Relaxed structures from a DFT study of Mo at the coincidence interface of Ru(0001) with O-terminated α-quartz SiO2(0001)

They can include metastable forms and reference structures, such as a clean host or a free molecule. Learned potentials proposed many of the starting structures, and made any amorphous part.

A periodic cell (MoO48Ru90Si20), relaxed in r2SCAN with the first 25 atoms held:
159
Lattice="9.4652 2.342 0 -6.7608 7.0261 0 0.3336 -0.0335 25.4261" pbc="T T T"
Si 2.09 1.326 21.896
Si 6.592 3.058 21.914
Si 3.557 6.033 21.892
Si -1.089 5.077 21.99
O 6.552 4.449 22.728
O 3.452 4.636 22.679
O 1.813 2.608 22.83
O -4.709 7.048 22.891
O 6.249 1.89 23.028
O -1.665 6.231 23.013
O 3.222 7.204 22.991
O -0.812 3.856 23.058
Ru -3.401 7.061 24.588
Ru -0.599 7.055 24.646
Ru 7.449 2.318 24.739
Ru -0.624 2.4 24.715
Ru 2.076 2.408 24.726
Ru 4.856 2.367 24.683
Ru -1.95 4.682 24.677
Ru 0.694 4.678 24.705
Ru 3.458 4.68 24.659
Ru 6.185 4.686 24.655
Ru 2.101 7.044 24.679
Ru -5.979 7.071 24.673
Ru 4.692 7.06 24.674
Ru 1.762 0.847 1.286
Ru -2.32 3.191 1.301
Ru 0.401 3.189 1.319
Ru 3.115 3.193 1.301
Ru 5.807 3.215 1.315
Ru 8.524 3.189 1.295
Ru 1.752 5.53 1.278
Ru 4.461 5.538 1.28
Ru -3.661 5.551 1.263
Ru -0.961 5.555 1.284
Ru -2.301 7.873 1.276
Ru 0.399 7.875 1.326
Ru 3.086 7.884 1.307
Ru 0.402 0.102 3.432
Ru -0.954 2.433 3.443
Ru 1.761 2.437 3.441
Ru 4.452 2.432 3.423
Ru 7.167 2.445 3.441
Ru -2.317 4.782 3.414
Ru 0.407 4.783 3.419
Ru 3.104 4.779 3.431
Ru 5.799 4.785 3.431
Ru -3.649 7.122 3.417
Ru -0.957 7.122 3.434
Ru 1.75 7.111 3.431
Ru 4.46 7.119 3.421
Ru 1.76 0.893 5.567
Ru -2.311 3.24 5.56
Ru 0.404 3.237 5.566
Ru 3.105 3.237 5.562
Ru 5.808 3.237 5.58
Ru 8.519 3.234 5.578
Ru -3.654 5.582 5.565
Ru -0.957 5.58 5.564
Ru 1.752 5.576 5.583
Ru 4.458 5.586 5.562
Ru -2.305 7.919 5.579
Ru 0.396 7.918 5.565
Ru 3.107 7.917 5.571
Ru 0.415 0.138 7.691
Ru -0.955 2.48 7.691
Ru 1.756 2.474 7.71
Ru 4.46 2.477 7.698
Ru 7.153 2.478 7.695
Ru -2.302 4.818 7.708
Ru 0.387 4.821 7.691
Ru 3.116 4.821 7.699
Ru 5.804 4.805 7.704
Ru -3.649 7.158 7.71
Ru -0.962 7.162 7.721
Ru 1.746 7.166 7.696
Ru 4.464 7.155 7.705
Ru 1.792 0.942 9.846
Ru 0.414 3.248 9.803
Ru -2.321 3.253 9.826
Ru 3.081 3.271 9.828
Ru 8.518 3.279 9.799
Ru 1.765 5.613 9.794
Ru 3.113 7.939 9.796
Ru 0.381 7.956 9.825
Ru 5.804 3.246 9.868
Ru -3.657 5.612 9.857
Ru -0.976 5.638 9.871
Ru 4.464 5.602 9.853
Ru -2.307 7.957 9.872
Ru 0.375 0.118 11.781
Ru -0.885 2.482 11.819
Ru 0.441 4.833 11.777
Ru 1.703 7.184 11.818
Ru 4.351 2.544 11.864
Ru 7.263 2.522 11.881
Ru -2.336 4.732 11.888
Ru 3.055 4.872 11.86
Ru 5.826 4.856 11.908
Ru -3.579 7.16 11.922
Ru 4.446 7.228 11.886
Ru -0.947 7.177 12.103
Mo 1.717 2.659 12.415
O 8.771 2.214 13.519
O -2.946 3.468 13.63
O 1.654 4.507 13.562
O 0.551 6.863 13.599
O -0.083 2.408 13.716
O 3.367 2.567 13.743
O -2.225 7.31 13.737
O -4.867 5.267 13.837
Si -0.284 1.027 14.584
Si 1.035 5.662 14.591
Si 4.309 1.613 14.674
Si -3.845 4.351 14.684
O 5.64 2.459 15.073
O 1.161 0.901 15.264
O -0.147 5 15.451
O 2.186 6.268 15.532
O -2.789 5.189 15.582
O 8.066 3.256 15.731
O 4.775 5.75 15.703
O 3.59 1.259 16.074
Si 6.681 2.656 16.303
Si -1.441 4.927 16.423
Si 3.387 5.813 16.519
Si 2.07 1.049 16.576
O 3.044 4.331 17.033
O 0.053 8.243 17.027
O -1.51 3.474 17.118
O 6.3 3.735 17.449
O -4.805 6.696 17.352
O 1.604 2.261 17.548
O -1.309 6.048 17.566
O 3.443 6.805 17.79
Si 2.284 3.565 18.23
Si 7.196 4.872 18.19
Si -0.653 7.371 18.197
Si 3.928 8.179 18.485
O 4.93 1.142 18.944
O 1.195 4.515 18.961
O 6.124 5.714 19.043
O 2.647 8.926 19.114
O -1.144 1.921 19.177
O 0.482 6.993 19.274
O 3.348 3.178 19.357
O -4.398 5.671 19.614
Si 1.175 5.75 20.017
Si -0.416 0.802 20.083
Si 4.349 2.148 20.057
Si -3.546 4.449 20.214
O 2.649 6.141 20.55
O 0.965 1.332 20.726
O 5.541 3.011 20.701
O -2.092 4.873 20.762
O 3.551 1.331 21.195
O 8.055 2.723 21.287
O 0.343 5.417 21.357
O 5.085 6.237 21.45

A periodic cell (MoO48Ru90Si20), relaxed in r2SCAN with the first 25 atoms held:
159
Lattice="9.4652 2.342 0 -6.7608 7.0261 0 0.3336 -0.0335 25.4261" pbc="T T T"
Si 2.09 1.326 21.896
Si 6.592 3.058 21.914
Si 3.557 6.033 21.892
Si -1.089 5.077 21.99
O 6.552 4.449 22.728
O 3.452 4.636 22.679
O 1.813 2.608 22.83
O -4.709 7.048 22.891
O 6.249 1.89 23.028
O -1.665 6.231 23.013
O 3.222 7.204 22.991
O -0.812 3.856 23.058
Ru -3.401 7.061 24.588
Ru -0.599 7.055 24.646
Ru 7.449 2.318 24.739
Ru -0.624 2.4 24.715
Ru 2.076 2.408 24.726
Ru 4.856 2.367 24.683
Ru -1.95 4.682 24.677
Ru 0.694 4.678 24.705
Ru 3.458 4.68 24.659
Ru 6.185 4.686 24.655
Ru 2.101 7.044 24.679
Ru -5.979 7.071 24.673
Ru 4.692 7.06 24.674
Ru 1.764 0.83 1.289
Ru -2.318 3.175 1.302
Ru 0.402 3.174 1.325
Ru 3.116 3.179 1.305
Ru 5.806 3.2 1.317
Ru 8.522 3.173 1.297
Ru -3.661 5.536 1.264
Ru -0.961 5.537 1.287
Ru 1.752 5.517 1.276
Ru 4.462 5.521 1.279
Ru -2.301 7.856 1.279
Ru 0.4 7.861 1.328
Ru 3.087 7.868 1.31
Ru -0.953 2.398 3.447
Ru 1.762 2.399 3.432
Ru 4.454 2.398 3.429
Ru 7.168 2.407 3.445
Ru -2.316 4.744 3.419
Ru 0.409 4.746 3.425
Ru 3.106 4.741 3.449
Ru 5.798 4.748 3.435
Ru -6.358 7.089 3.437
Ru -3.651 7.084 3.43
Ru -0.955 7.085 3.433
Ru 1.753 7.074 3.432
Ru 4.459 7.081 3.423
Ru 1.76 0.831 5.573
Ru -2.305 3.18 5.569
Ru 0.406 3.18 5.583
Ru 3.111 3.179 5.577
Ru 5.807 3.178 5.588
Ru 8.518 3.174 5.57
Ru -3.657 5.524 5.565
Ru -0.953 5.52 5.569
Ru 1.758 5.517 5.572
Ru 4.457 5.522 5.574
Ru -2.301 7.86 5.568
Ru 0.399 7.86 5.567
Ru 3.107 7.859 5.592
Ru -0.949 2.396 7.704
Ru 1.755 2.391 7.7
Ru 4.466 2.387 7.715
Ru 7.16 2.397 7.71
Ru -2.297 4.739 7.704
Ru 0.397 4.737 7.697
Ru 3.114 4.733 7.735
Ru 5.808 4.723 7.707
Ru -6.346 7.083 7.711
Ru -3.642 7.082 7.718
Ru -0.96 7.081 7.718
Ru 1.752 7.084 7.701
Ru 4.466 7.074 7.709
Ru -2.307 3.16 9.818
Ru 0.4 3.168 9.819
Ru 8.518 3.177 9.821
Ru 1.776 5.518 9.805
Ru 3.11 7.83 9.812
Ru 0.376 7.852 9.848
Ru 1.798 0.814 9.854
Ru 3.112 3.209 9.885
Ru 5.806 3.165 9.876
Ru -3.645 5.531 9.852
Ru -0.954 5.536 9.865
Ru 4.438 5.492 9.854
Ru -2.306 7.844 9.903
Ru 1.696 2.361 11.85
Ru 0.47 4.712 11.807
Ru -6.395 7.027 11.816
Ru 1.722 7.073 11.844
Ru -0.921 2.403 11.866
Ru 7.263 2.411 11.893
Ru 4.465 2.468 11.908
Ru -2.316 4.636 11.859
Ru 5.831 4.785 11.9
Ru 4.438 7.109 11.859
Ru -0.847 7.024 12.01
Ru -3.723 6.964 12.051
Mo 3.084 4.581 12.244
O -2.263 7.991 13.427
O 8.853 2.163 13.586
O -3.017 3.636 13.575
O 1.576 4.583 13.648
O -4.557 5.741 13.703
O 0.457 6.932 13.655
O -0.754 2.407 13.832
O 3.921 3.423 13.769
Si -0.333 1.063 14.61
Si 4.465 2.143 14.627
Si -3.733 4.662 14.615
Si 1.029 5.779 14.643
O 1.215 1.255 15.066
O 5.928 2.565 15.132
O -2.615 5.415 15.506
O 2.227 6.431 15.491
O -0.027 5.111 15.644
O 4.803 6.129 15.603
O 3.61 1.642 15.885
O 8.355 3.021 15.979
Si 2.094 1.367 16.409
Si 6.875 2.604 16.445
Si -1.392 5.008 16.485
Si 3.453 6.072 16.475
O -1.566 3.511 17.054
O 3.251 4.592 17.078
O 0.048 8.164 17.102
O -4.752 7.036 17.259
O 1.644 2.582 17.38
O 6.431 3.708 17.541
O -1.361 6.033 17.727
O 3.498 7.105 17.697
Si -2.254 2.619 18.216
Si 2.361 3.796 18.172
Si -0.721 7.396 18.296
Si -5.461 6.122 18.388
O 4.838 1.25 18.889
O 1.235 4.74 18.851
O 6.092 5.827 18.98
O 2.678 9.136 19.017
O -1.127 2.129 19.267
O 3.299 3.283 19.366
O -4.346 5.835 19.527
O 0.36 7.11 19.458
Si 4.302 2.232 20.047
Si 1.153 5.838 20.044
Si -0.424 0.919 20.079
Si -3.568 4.565 20.162
O 2.625 6.207 20.572
O 0.96 1.382 20.745
O 5.523 3.04 20.708
O -2.114 4.929 20.762
O 3.537 1.37 21.174
O 8.041 2.746 21.242
O 0.357 5.341 21.352
O 5.053 6.309 21.375

A periodic cell (MoO48Ru90Si20), relaxed in r2SCAN with the first 25 atoms held:
159
Lattice="9.4652 2.342 0 -6.7608 7.0261 0 0.3336 -0.0335 25.4261" pbc="T T T"
Si 2.09 1.326 21.896
Si 6.592 3.058 21.914
Si 3.557 6.033 21.892
Si -1.089 5.077 21.99
O 6.552 4.449 22.728
O 3.452 4.636 22.679
O 1.813 2.608 22.83
O -4.709 7.048 22.891
O 6.249 1.89 23.028
O -1.665 6.231 23.013
O 3.222 7.204 22.991
O -0.812 3.856 23.058
Ru -3.401 7.061 24.588
Ru -0.599 7.055 24.646
Ru 7.449 2.318 24.739
Ru -0.624 2.4 24.715
Ru 2.076 2.408 24.726
Ru 4.856 2.367 24.683
Ru -1.95 4.682 24.677
Ru 0.694 4.678 24.705
Ru 3.458 4.68 24.659
Ru 6.185 4.686 24.655
Ru 2.101 7.044 24.679
Ru -5.979 7.071 24.673
Ru 4.692 7.06 24.674
Ru 1.762 0.832 1.289
Ru -2.319 3.179 1.301
Ru 0.401 3.176 1.325
Ru 3.115 3.18 1.305
Ru 5.806 3.201 1.317
Ru 8.522 3.176 1.296
Ru -3.662 5.539 1.264
Ru -0.961 5.542 1.286
Ru 1.751 5.52 1.279
Ru 4.46 5.525 1.28
Ru -2.301 7.857 1.276
Ru 0.397 7.862 1.329
Ru 3.086 7.871 1.311
Ru -0.957 2.403 3.444
Ru 1.762 2.403 3.432
Ru 4.452 2.403 3.433
Ru 7.165 2.412 3.444
Ru 3.105 4.747 3.438
Ru -2.318 4.75 3.417
Ru 0.405 4.754 3.428
Ru 5.795 4.756 3.434
Ru -6.36 7.096 3.438
Ru -3.652 7.088 3.43
Ru -0.956 7.091 3.442
Ru 1.75 7.08 3.435
Ru 4.46 7.087 3.427
Ru 1.756 0.842 5.575
Ru -2.309 3.187 5.565
Ru 0.403 3.186 5.571
Ru 3.107 3.19 5.571
Ru 5.804 3.186 5.59
Ru 8.515 3.186 5.565
Ru -3.66 5.531 5.576
Ru -0.956 5.528 5.573
Ru 1.753 5.527 5.574
Ru 4.454 5.532 5.578
Ru -2.304 7.87 5.569
Ru 0.397 7.87 5.573
Ru 3.106 7.868 5.584
Ru 0.41 0.071 7.709
Ru -0.954 2.41 7.701
Ru 1.756 2.398 7.705
Ru 4.463 2.406 7.723
Ru 7.157 2.411 7.701
Ru -2.301 4.75 7.698
Ru 5.8 4.74 7.714
Ru 0.399 4.751 7.699
Ru 3.11 4.753 7.725
Ru -3.654 7.088 7.711
Ru -0.96 7.096 7.724
Ru 1.747 7.088 7.704
Ru 4.464 7.084 7.721
Ru -2.308 3.177 9.821
Ru 0.39 3.168 9.813
Ru 8.514 3.198 9.816
Ru 1.758 5.527 9.838
Ru 3.102 7.855 9.821
Ru 1.79 0.828 9.866
Ru 3.125 3.204 9.857
Ru 5.806 3.164 9.884
Ru 4.444 5.513 9.874
Ru -3.637 5.553 9.857
Ru -0.965 5.561 9.857
Ru -2.311 7.866 9.863
Ru 0.363 7.867 9.863
Ru 0.437 4.706 11.814
Ru -6.407 7.054 11.814
Ru -0.928 2.421 11.873
Ru 1.748 2.412 11.854
Ru 7.259 2.442 11.894
Ru 4.465 2.488 11.939
Ru -2.31 4.672 11.873
Ru 5.828 4.791 11.905
Ru 1.717 7.09 11.851
Ru 4.469 7.147 11.854
Ru 3.019 4.736 11.961
Ru -3.704 6.988 12.057
Mo -0.838 7.043 12.102
O -2.201 7.948 13.421
O 8.832 2.155 13.582
O -3.052 3.645 13.567
O 1.507 4.611 13.59
O -4.551 5.771 13.712
O 0.344 6.944 13.75
O -0.804 2.392 13.838
O 3.79 3.269 13.751
Si -0.361 1.054 14.614
Si 4.438 2.099 14.648
Si -3.735 4.679 14.621
Si 1.014 5.758 14.648
O 1.183 1.258 15.071
O 5.883 2.576 15.157
O -2.575 5.405 15.482
O 2.238 6.418 15.454
O 4.813 6.165 15.634
O 0.013 5.071 15.7
O 3.605 1.527 15.892
O 8.327 2.998 15.978
Si 2.076 1.318 16.409
Si 6.85 2.585 16.455
Si -1.382 4.98 16.493
Si 3.439 6.055 16.464
O 3.238 4.563 17.041
O -1.587 3.483 17.05
O 0.022 8.134 17.089
O -4.808 6.973 17.232
O 1.664 2.533 17.397
O 6.426 3.677 17.57
O -1.376 6 17.741
O 3.445 7.057 17.718
Si -2.26 2.598 18.226
Si 2.371 3.773 18.159
Si -0.73 7.366 18.296
Si -5.496 6.08 18.388
O 1.247 4.713 18.849
O 4.837 1.222 18.901
O 6.091 5.809 18.992
O 2.66 9.115 19.029
O -1.123 2.12 19.272
O 3.327 3.285 19.35
O 0.366 7.087 19.443
O -4.362 5.813 19.515
Si 4.309 2.224 20.044
Si 1.159 5.818 20.036
Si -0.424 0.909 20.084
Si -3.571 4.558 20.162
O 2.626 6.198 20.572
O 0.964 1.372 20.742
O 5.532 3.032 20.703
O -2.119 4.935 20.765
O 3.538 1.377 21.177
O 8.047 2.746 21.256
O 0.356 5.33 21.345
O 5.054 6.31 21.383

A periodic cell (MoO48Ru90Si20), relaxed in r2SCAN with the first 25 atoms held:
159
Lattice="9.4652 2.342 0 -6.7608 7.0261 0 0.3336 -0.0335 25.4261" pbc="T T T"
Si 2.09 1.326 21.896
Si 6.592 3.058 21.914
Si 3.557 6.033 21.892
Si -1.089 5.077 21.99
O 6.552 4.449 22.728
O 3.452 4.636 22.679
O 1.813 2.608 22.83
O -4.709 7.048 22.891
O 6.249 1.89 23.028
O -1.665 6.231 23.013
O 3.222 7.204 22.991
O -0.812 3.856 23.058
Ru -3.401 7.061 24.588
Ru -0.599 7.055 24.646
Ru 7.449 2.318 24.739
Ru -0.624 2.4 24.715
Ru 2.076 2.408 24.726
Ru 4.856 2.367 24.683
Ru -1.95 4.682 24.677
Ru 0.694 4.678 24.705
Ru 3.458 4.68 24.659
Ru 6.185 4.686 24.655
Ru 2.101 7.044 24.679
Ru -5.979 7.071 24.673
Ru 4.692 7.06 24.674
Ru 1.762 0.832 1.289
Ru -2.32 3.179 1.302
Ru 0.4 3.176 1.324
Ru 3.115 3.179 1.305
Ru 5.804 3.202 1.318
Ru 8.521 3.176 1.297
Ru -3.663 5.54 1.264
Ru -0.963 5.541 1.286
Ru 1.75 5.519 1.279
Ru 4.46 5.526 1.28
Ru -2.304 7.858 1.276
Ru 0.398 7.863 1.328
Ru 3.086 7.871 1.31
Ru -0.957 2.403 3.445
Ru 1.76 2.404 3.431
Ru 4.449 2.403 3.434
Ru 7.165 2.413 3.444
Ru 3.103 4.747 3.439
Ru -2.319 4.751 3.418
Ru 0.403 4.754 3.427
Ru 5.795 4.756 3.433
Ru -6.361 7.095 3.439
Ru -3.653 7.089 3.439
Ru -0.958 7.09 3.435
Ru 1.748 7.081 3.435
Ru 4.457 7.087 3.428
Ru 1.755 0.844 5.58
Ru -2.309 3.188 5.565
Ru 0.398 3.19 5.572
Ru 3.104 3.188 5.574
Ru 5.803 3.189 5.582
Ru 8.51 3.183 5.568
Ru -3.662 5.532 5.572
Ru -0.957 5.53 5.577
Ru 1.75 5.527 5.577
Ru 4.452 5.532 5.574
Ru -2.308 7.869 5.57
Ru 0.397 7.869 5.569
Ru 3.104 7.869 5.585
Ru 0.406 0.065 7.705
Ru -0.956 2.405 7.701
Ru 1.753 2.408 7.697
Ru 4.455 2.407 7.717
Ru 7.151 2.407 7.71
Ru -2.3 4.748 7.697
Ru 3.108 4.747 7.725
Ru 5.801 4.742 7.71
Ru 0.389 4.753 7.711
Ru -3.653 7.095 7.731
Ru -0.963 7.093 7.708
Ru 1.748 7.096 7.712
Ru 4.453 7.087 7.709
Ru -2.31 3.171 9.822
Ru 0.384 3.168 9.818
Ru 8.506 3.191 9.819
Ru 1.765 5.527 9.839
Ru 3.112 7.862 9.824
Ru 1.794 0.831 9.871
Ru 3.119 3.187 9.857
Ru 5.798 3.173 9.885
Ru 4.442 5.516 9.869
Ru -3.648 5.558 9.869
Ru -0.97 5.558 9.857
Ru -2.304 7.856 9.866
Ru 0.375 7.86 9.854
Ru 0.411 4.712 11.811
Ru -6.411 7.051 11.823
Ru -0.933 2.395 11.874
Ru 1.736 2.418 11.863
Ru 7.231 2.42 11.894
Ru 4.441 2.491 11.939
Ru -2.303 4.655 11.867
Ru 3.019 4.705 11.947
Ru 5.822 4.805 11.897
Ru 1.713 7.099 11.855
Ru 4.438 7.124 11.867
Ru -0.881 7.035 12.015
Mo -3.752 6.98 12.137
O -2.301 7.923 13.422
O 8.889 2.153 13.601
O -3.055 3.674 13.563
O 1.528 4.492 13.578
O 0.461 6.88 13.645
O -4.469 5.836 13.749
O -0.828 2.386 13.844
O 3.947 3.325 13.779
Si -0.332 1.065 14.618
Si -3.687 4.704 14.647
Si 1.068 5.697 14.593
Si 4.48 2.084 14.652
O 1.213 1.309 15.063
O 5.968 2.439 15.142
O 2.305 6.357 15.383
O -2.517 5.425 15.489
O 0.058 5.082 15.682
O 4.866 6.2 15.666
O 3.626 1.569 15.909
O 8.38 2.996 15.992
Si 2.094 1.356 16.412
Si 6.903 2.566 16.457
Si -1.324 4.994 16.495
Si 3.469 6.06 16.453
O -1.542 3.5 17.056
O 3.282 4.581 17.066
O -4.803 7.008 17.23
O 0.107 8.149 17.162
O 1.674 2.569 17.396
O 6.436 3.702 17.512
O -1.326 6.017 17.74
O 3.422 7.094 17.68
Si -2.248 2.604 18.205
Si 2.385 3.8 18.167
Si -0.709 7.384 18.323
Si -5.495 6.096 18.372
O 1.256 4.75 18.836
O 4.835 1.241 18.885
O 6.101 5.811 18.976
O 2.665 9.117 19.033
O -1.129 2.111 19.262
O 3.316 3.295 19.371
O -4.357 5.807 19.491
O 0.339 7.1 19.512
Si 4.306 2.228 20.045
Si -0.424 0.911 20.085
Si 1.156 5.824 20.051
Si -3.568 4.556 20.15
O 2.624 6.206 20.576
O 0.963 1.378 20.743
O 5.532 3.03 20.703
O -2.12 4.937 20.763
O 3.537 1.371 21.173
O 8.048 2.749 21.257
O 0.365 5.3 21.352
O 5.051 6.308 21.368

A periodic cell (MoO48Ru90Si20), relaxed in r2SCAN with the first 25 atoms held:
159
Lattice="9.4652 2.342 0 -6.7608 7.0261 0 0.3336 -0.0335 25.4261" pbc="T T T"
Si 2.09 1.326 21.896
Si 6.592 3.058 21.914
Si 3.557 6.033 21.892
Si -1.089 5.077 21.99
O 6.552 4.449 22.728
O 3.452 4.636 22.679
O 1.813 2.608 22.83
O -4.709 7.048 22.891
O 6.249 1.89 23.028
O -1.665 6.231 23.013
O 3.222 7.204 22.991
O -0.812 3.856 23.058
Ru -3.401 7.061 24.588
Ru -0.599 7.055 24.646
Ru 7.449 2.318 24.739
Ru -0.624 2.4 24.715
Ru 2.076 2.408 24.726
Ru 4.856 2.367 24.683
Ru -1.95 4.682 24.677
Ru 0.694 4.678 24.705
Ru 3.458 4.68 24.659
Ru 6.185 4.686 24.655
Ru 2.101 7.044 24.679
Ru -5.979 7.071 24.673
Ru 4.692 7.06 24.674
Ru 1.762 0.834 1.289
Ru -2.321 3.18 1.302
Ru 0.4 3.177 1.324
Ru 3.115 3.18 1.305
Ru 5.804 3.203 1.317
Ru 8.521 3.176 1.296
Ru -3.663 5.54 1.264
Ru -0.963 5.542 1.286
Ru 1.751 5.52 1.279
Ru 4.459 5.526 1.28
Ru -2.303 7.86 1.276
Ru 0.397 7.864 1.328
Ru 3.085 7.872 1.31
Ru -0.959 2.405 3.445
Ru 1.76 2.405 3.431
Ru 4.449 2.405 3.44
Ru 7.164 2.414 3.444
Ru 3.103 4.75 3.44
Ru -2.32 4.752 3.419
Ru 0.402 4.756 3.426
Ru 5.793 4.758 3.435
Ru -6.361 7.098 3.437
Ru -3.655 7.093 3.431
Ru -0.959 7.094 3.434
Ru 1.748 7.083 3.434
Ru 4.457 7.09 3.426
Ru 1.755 0.845 5.582
Ru -2.312 3.194 5.564
Ru 0.395 3.19 5.57
Ru 3.103 3.191 5.574
Ru 5.803 3.19 5.584
Ru 8.513 3.186 5.566
Ru -3.665 5.535 5.569
Ru -0.956 5.532 5.569
Ru 1.749 5.53 5.573
Ru 4.451 5.536 5.574
Ru -2.31 7.874 5.57
Ru 0.393 7.873 5.572
Ru 3.102 7.872 5.585
Ru 0.408 0.073 7.713
Ru -0.965 2.411 7.699
Ru 1.745 2.402 7.696
Ru 4.455 2.402 7.734
Ru 7.154 2.406 7.7
Ru -2.304 4.755 7.703
Ru 0.386 4.752 7.703
Ru 3.114 4.756 7.715
Ru 5.791 4.751 7.703
Ru -3.658 7.1 7.717
Ru -0.962 7.101 7.704
Ru 1.741 7.101 7.709
Ru 4.455 7.085 7.718
Ru -2.321 3.18 9.822
Ru 0.374 3.174 9.812
Ru 8.504 3.197 9.818
Ru 1.761 5.532 9.826
Ru 3.099 7.859 9.82
Ru 1.79 0.84 9.871
Ru 3.109 3.188 9.863
Ru 5.795 3.17 9.886
Ru 4.44 5.509 9.873
Ru -3.661 5.551 9.858
Ru -0.963 5.559 9.852
Ru -2.325 7.864 9.883
Ru 0.36 7.874 9.85
Ru 0.363 0.038 11.822
Ru 0.423 4.713 11.799
Ru 1.683 7.112 11.845
Ru -0.957 2.41 11.872
Ru 1.698 2.419 11.858
Ru 7.251 2.421 11.898
Ru -2.307 4.679 11.863
Ru 5.825 4.814 11.912
Ru 4.44 7.133 11.86
Mo 4.432 2.55 11.986
Ru 3.017 4.734 11.951
Ru -0.87 7.06 12.007
Ru -3.74 7.001 12.067
O -2.246 7.989 13.395
O 8.862 2.172 13.592
O -3.03 3.664 13.567
O 1.555 4.524 13.568
O 0.453 6.892 13.646
O -4.555 5.765 13.711
O -0.783 2.407 13.838
O 3.978 3.315 13.821
Si -0.324 1.074 14.614
Si -3.722 4.689 14.623
Si 1.057 5.708 14.593
Si 4.501 2.062 14.695
O 1.228 1.287 15.055
O 5.979 2.431 15.185
O 2.272 6.365 15.416
O -2.567 5.432 15.476
O 0.017 5.074 15.64
O 4.845 6.17 15.648
O 3.634 1.526 15.926
O 8.393 3.018 15.995
Si 2.093 1.331 16.413
Si 6.93 2.57 16.484
Si -1.359 5.005 16.468
Si 3.459 6.047 16.456
O -1.564 3.517 17.05
O 3.271 4.563 17.059
O -4.814 6.986 17.23
O 0.149 8.154 17.19
O 1.673 2.549 17.392
O 6.45 3.702 17.535
O -1.331 6.037 17.705
O 3.431 7.07 17.693
Si -2.242 2.617 18.211
Si 2.38 3.783 18.163
Si -0.702 7.382 18.322
Si -5.502 6.082 18.378
O 1.253 4.734 18.836
O 4.844 1.242 18.884
O 6.103 5.811 18.987
O 2.659 9.113 19.032
O -1.111 2.125 19.258
O 3.314 3.285 19.368
O -4.363 5.808 19.5
O 0.329 7.076 19.52
Si 4.308 2.224 20.045
Si -0.422 0.914 20.081
Si 1.157 5.807 20.052
Si -3.569 4.559 20.157
O 2.625 6.196 20.574
O 0.965 1.374 20.741
O 5.528 3.032 20.706
O -2.119 4.944 20.762
O 3.538 1.367 21.172
O 8.045 2.754 21.25
O 0.37 5.285 21.357
O 5.053 6.311 21.376
